Relaxed surfaces of Ag2GeTeS2 (Imm2)

Miller indices refer to the conventional cell with roughly a = 4.2 Å, b = 12.1 Å, c = 6.1 Å. A slab's termination, or an adsorbate's site, needn't be the most stable one. Unless it was free, the lattice is the bulk crystal's, which may come from another functional.

A (011) slab (12 Ag, 6 Ge, 12 S and 6 Te atoms), relaxed in r2SCAN+rVV10 with the first 16 atoms held:
36
Lattice="7.004 0 0 -2.4156 7.8638 0 0 0 30.6219" pbc="T T F"
Ag 5.892 1.81 12.607
Ag 4.684 5.742 12.607
Te 1.505 2.614 13.261
Te 0.297 6.546 13.261
Ge 2.837 0.872 14.761
Ge 1.629 4.803 14.761
S 4.931 1.515 14.916
S 3.724 5.447 14.916
Ag 5.169 3.739 16.072
Ag 3.961 7.671 16.072
S 1.722 0.529 16.622
S 0.514 4.461 16.622
Ag 1.514 2.617 18.015
Ag 0.306 6.548 18.015
Te 4.131 3.42 18.669
Te 2.923 7.352 18.669
Te 6.024 1.803 7.788
Te 4.754 5.792 7.857
Ag 3.669 1.321 8.823
S 1.283 4.599 9.136
Ge -0.837 4.068 9.247
Ge -2.345 7.837 9.469
S 1.958 0.713 10.331
Ag 1.193 6.652 10.433
Ag 2.686 3.449 10.8
S 5.135 3.712 11.185
S 3.422 7.515 11.265
Ge 5.424 1.695 20.197
Ge 4.218 5.571 20.195
S 0.52 2.311 20.364
S -0.689 6.243 20.356
Ag 2.233 0.665 21.113
Ag 1.014 4.636 21.118
S 4.302 1.608 22.107
S 3.258 5.017 22.112
Ag 2.442 7.205 22.362

A (010) slab (6 Ag, 3 Ge, 6 S and 3 Te atoms), relaxed in r2SCAN+rVV10:
18
Lattice="4.1132 0 0 0 6.0651 0 0 0 30.6267" pbc="T T F"
S 2.057 4.581 7.35
Ag 0 5.859 7.828
Ge 2.057 3.572 9.275
Te 0 1.917 9.45
S 2.057 4.692 11.184
Ag 0 6.058 11.549
Ag 2.057 3.105 13.142
S 0 1.661 13.43
Ge 0 0.532 15.313
Te 2.057 4.908 15.313
S 0 1.661 17.197
Ag 2.057 3.105 17.485
Ag 0 6.058 19.078
S 2.057 4.692 19.443
Te 0 1.917 21.176
Ge 2.057 3.572 21.352
Ag 0 5.859 22.799
S 2.057 4.581 23.277

A (011) slab (6 Ag, 3 Ge, 6 S and 3 Te atoms), relaxed in r2SCAN+rVV10 with the first 6 atoms held:
18
Lattice="4.1132 0 0 2.0566 6.6952 0 0 0 29.2291" pbc="T T F"
Ag 4.113 6.164 12.607
Te 2.057 2.206 13.261
Ge 4.113 2.968 14.761
S 4.113 5.159 14.916
Ag 2.057 6.039 16.072
S 4.113 1.801 16.622
Te 2.057 0.037 7.48
Ag 4.113 4.248 8.235
Ge 4.113 0.396 9.155
S 4.113 2.507 9.786
Ag 2.057 3.536 10.855
S 2.057 5.968 11.051
Ag 2.057 2.162 18.121
Te 2.057 4.915 18.608
Ge 4.113 5.532 20.21
S 2.057 1.056 20.364
Ag 4.113 2.238 21.04
S 4.113 4.44 22.033

A (100) slab (10 Ag, 5 Ge, 10 S and 5 Te atoms), relaxed in r2SCAN+rVV10:
30
Lattice="6.0651 0 0 0 11.9381 0 0 0 22.6264" pbc="T T F"
S 1.549 1.864 6.94
S 1.549 10.074 6.94
Te 2.019 5.969 7.026
Ge 0.805 0 7.641
Ag 0.478 3.945 7.978
Ag 0.478 7.993 7.978
Ag 2.758 2.186 9.124
Ag 2.758 9.752 9.124
Te 4.811 0 9.229
Ge 3.39 5.969 9.17
S 4.49 4.029 9.302
S 4.49 7.909 9.302
Ge 0.373 0 11.313
S 1.564 1.848 11.313
Ag 6.042 3.88 11.313
Te 1.798 5.969 11.313
Ag 6.042 8.059 11.313
S 1.564 10.09 11.313
S 4.49 4.029 13.324
S 4.49 7.909 13.324
Te 4.811 0 13.397
Ag 2.758 2.186 13.502
Ge 3.39 5.969 13.456
Ag 2.758 9.752 13.502
Ag 0.478 3.945 14.649
Ag 0.478 7.993 14.649
Ge 0.805 0 14.985
Te 2.019 5.969 15.6
S 1.549 1.864 15.686
S 1.549 10.074 15.686

A (121) slab (10 Ag, 5 Ge, 10 S and 5 Te atoms), relaxed in r2SCAN+rVV10 with the first 10 atoms held:
30
Lattice="7.004 0 0 1.4183 7.1898 0 0 0 28.2746" pbc="T T F"
S 6.701 1.048 12.023
Ag 2.045 1.937 12.203
S 2.283 4.273 13.114
Ge 4.377 4.813 13.496
Te 3.084 0.195 14.154
Ag 5.7 1.216 14.328
S 5.493 3.64 14.98
Ag 7.842 4.529 15.16
S 8.079 6.864 16.071
Ge 1.751 0.215 16.453
S 6.542 5.778 7.149
Te 6.756 2.224 8.145
Ge 8.055 6.802 8.207
Ag 5.185 6.654 8.995
S 2.717 5.703 9.059
Ag 2.056 3.315 9.222
S 3.543 1.592 10.193
Ge 5.613 2.283 10.574
Te 5.734 4.814 11.186
Ag 1.413 5.803 11.296
Te 1.855 2.777 17.105
Ag 4.452 3.805 17.364
S 4.311 6.231 17.916
Ag 6.858 6.666 18.34
S 5.583 2.045 18.725
Ge 7.544 2.77 19.498
Ag 2.515 6.409 19.663
Ag 3.693 1.827 20.115
Te 7.355 5.096 20.507
S 1.5 1.401 20.92
